Relaxed structures: Ta5Ga2C3

In Ta5Ga2C3, one Ga atom in 8 was replaced by Li or Si. All runs used one cell of 40 atoms, in which the atoms and the lattice relaxed.

Li substituting for Ga in Ta5Ga2C3 (R-3m), 1 in 8, relaxed in r2SCAN:
{"group": "R3m", "cell": {"a": 6.202, "c": 48.903}, "sites": [["C", "3a", 0, 0, 0.3603], ["C", "3a", 0, 0, 0.5002], ["C", "3a", 0, 0, 0.6397], ["C", "9b", 0.1667, 0.3335, 0.6936], ["C", "9b", 0.1675, 0.335, 0.9734], ["C", "9b", 0.1676, 0.3352, 0.833], ["Ga", "3a", 0, 0, 0.0967], ["Ga", "9b", 0.1669, 0.3337, 0.4301], ["Ga", "9b", 0.1713, 0.3426, 0.2364], ["Li", "3a", 0, 0, 0.9033], ["Ta", "3a", 0, 0, 0.0001], ["Ta", "3a", 0, 0, 0.1922], ["Ta", "3a", 0, 0, 0.2808], ["Ta", "3a", 0, 0, 0.7193], ["Ta", "3a", 0, 0, 0.8078], ["Ta", "9b", 0, 0.5, 0.7193], ["Ta", "9b", 0.0003, 0.5001, 0], ["Ta", "9b", 0.0007, 0.5003, 0.8078], ["Ta", "9b", 0.1672, 0.3345, 0.615], ["Ta", "9b", 0.1677, 0.3354, 0.5246]]}

Li substituting for Ga in Ta5Ga2C3 (R-3m), 1 in 8, relaxed in PBEsol:
{"group": "R3m", "cell": {"a": 6.175, "c": 48.662}, "sites": [["C", "3a", 0, 0, 0.3604], ["C", "3a", 0, 0, 0.5001], ["C", "3a", 0, 0, 0.6396], ["C", "9b", 0.1668, 0.3335, 0.6937], ["C", "9b", 0.1674, 0.3349, 0.9733], ["C", "9b", 0.1675, 0.335, 0.8331], ["Ga", "3a", 0, 0, 0.0968], ["Ga", "9b", 0.1669, 0.3338, 0.4301], ["Ga", "9b", 0.1705, 0.341, 0.2364], ["Li", "3a", 0, 0, 0.9033], ["Ta", "3a", 0, 0, 0], ["Ta", "3a", 0, 0, 0.192], ["Ta", "3a", 0, 0, 0.2809], ["Ta", "3a", 0, 0, 0.7192], ["Ta", "3a", 0, 0, 0.8079], ["Ta", "9b", 0, 0.5, 0.7192], ["Ta", "9b", 0.0002, 0.5001, 0], ["Ta", "9b", 0.0006, 0.5003, 0.8079], ["Ta", "9b", 0.167, 0.3341, 0.615], ["Ta", "9b", 0.1675, 0.3349, 0.5246]]}

Li substituting for Ga in Ta5Ga2C3 (R-3m), 1 in 8, relaxed in r2SCAN+SOC:
{"group": "R3m", "cell": {"a": 6.198, "c": 48.906}, "sites": [["C", "3a", 0, 0, 0.3603], ["C", "3a", 0, 0, 0.4999], ["C", "3a", 0, 0, 0.6397], ["C", "9b", 0.0001, 0.5001, 0.6397], ["C", "9b", 0.0016, 0.5008, 0.3599], ["C", "9b", 0.0017, 0.5009, 0.5003], ["Ga", "3a", 0, 0, 0.9033], ["Ga", "9b", 0.0003, 0.5001, 0.9033], ["Ga", "9b", 0.0092, 0.5046, 0.0969], ["Li", "3a", 0, 0, 0.0967], ["Ta", "3a", 0, 0, 0.1923], ["Ta", "3a", 0, 0, 0.2807], ["Ta", "3a", 0, 0, 0.7192], ["Ta", "3a", 0, 0, 0.8078], ["Ta", "3a", 0, 0, 0.9999], ["Ta", "9b", 0.0009, 0.5005, 0.7183], ["Ta", "9b", 0.0018, 0.5009, 0.8087], ["Ta", "9b", 0.1667, 0.3334, 0.6141], ["Ta", "9b", 0.1668, 0.3336, 0.3333], ["Ta", "9b", 0.167, 0.334, 0.5256]]}

Si substituting for Ga in Ta5Ga2C3 (R-3m), 1 in 8, relaxed in r2SCAN:
{"group": "R3m", "cell": {"a": 6.206, "c": 48.477}, "sites": [["C", "3a", 0, 0, 0.3608], ["C", "3a", 0, 0, 0.4993], ["C", "3a", 0, 0, 0.6401], ["C", "9b", 0.1667, 0.3335, 0.9734], ["C", "9b", 0.1671, 0.3342, 0.6938], ["C", "9b", 0.1673, 0.3345, 0.8329], ["Ga", "3a", 0, 0, 0.9028], ["Ga", "9b", 0.1668, 0.3336, 0.2362], ["Ga", "9b", 0.1707, 0.3415, 0.4303], ["Si", "3a", 0, 0, 0.097], ["Ta", "3a", 0, 0, 0.0003], ["Ta", "3a", 0, 0, 0.1916], ["Ta", "3a", 0, 0, 0.2809], ["Ta", "3a", 0, 0, 0.7193], ["Ta", "3a", 0, 0, 0.8081], ["Ta", "9b", 0.0001, 0.5, 0.2809], ["Ta", "9b", 0.0003, 0.5002, 0.0002], ["Ta", "9b", 0.0005, 0.5003, 0.1915], ["Ta", "9b", 0.0023, 0.5012, 0.7202], ["Ta", "9b", 0.0024, 0.5012, 0.8071]]}

Si substituting for Ga in Ta5Ga2C3 (R-3m), 1 in 8, relaxed in PBEsol:
{"group": "R3m", "cell": {"a": 6.175, "c": 48.309}, "sites": [["C", "3a", 0, 0, 0.36], ["C", "3a", 0, 0, 0.5007], ["C", "3a", 0, 0, 0.6392], ["C", "9b", 0.0001, 0.5001, 0.36], ["C", "9b", 0.0009, 0.5004, 0.6395], ["C", "9b", 0.0011, 0.5005, 0.5004], ["Ga", "3a", 0, 0, 0.0972], ["Ga", "9b", 0.0002, 0.5001, 0.0971], ["Ga", "9b", 0.0072, 0.5036, 0.903], ["Si", "3a", 0, 0, 0.903], ["Ta", "3a", 0, 0, 0.192], ["Ta", "3a", 0, 0, 0.2808], ["Ta", "3a", 0, 0, 0.719], ["Ta", "3a", 0, 0, 0.8084], ["Ta", "3a", 0, 0, 0.9997], ["Ta", "9b", 0.1667, 0.3334, 0.0523], ["Ta", "9b", 0.1668, 0.3336, 0.3331], ["Ta", "9b", 0.1669, 0.3338, 0.1418], ["Ta", "9b", 0.1678, 0.3355, 0.6133], ["Ta", "9b", 0.1678, 0.3355, 0.5261]]}

Si substituting for Ga in Ta5Ga2C3 (R-3m), 1 in 8, relaxed in r2SCAN+SOC:
{"group": "R3m", "cell": {"a": 6.206, "c": 48.423}, "sites": [["C", "3a", 0, 0, 0.3599], ["C", "3a", 0, 0, 0.5008], ["C", "3a", 0, 0, 0.6392], ["C", "9b", 0.0001, 0.5001, 0.3599], ["C", "9b", 0.0009, 0.5004, 0.6395], ["C", "9b", 0.0012, 0.5006, 0.5004], ["Ga", "3a", 0, 0, 0.0972], ["Ga", "9b", 0.0003, 0.5001, 0.0971], ["Ga", "9b", 0.0082, 0.5041, 0.903], ["Si", "3a", 0, 0, 0.903], ["Ta", "3a", 0, 0, 0.1919], ["Ta", "3a", 0, 0, 0.2807], ["Ta", "3a", 0, 0, 0.7191], ["Ta", "3a", 0, 0, 0.8084], ["Ta", "3a", 0, 0, 0.9997], ["Ta", "9b", 0.1667, 0.3334, 0.0524], ["Ta", "9b", 0.1668, 0.3337, 0.3331], ["Ta", "9b", 0.1669, 0.3339, 0.1418], ["Ta", "9b", 0.1679, 0.3358, 0.5262], ["Ta", "9b", 0.1679, 0.3358, 0.6131]]}
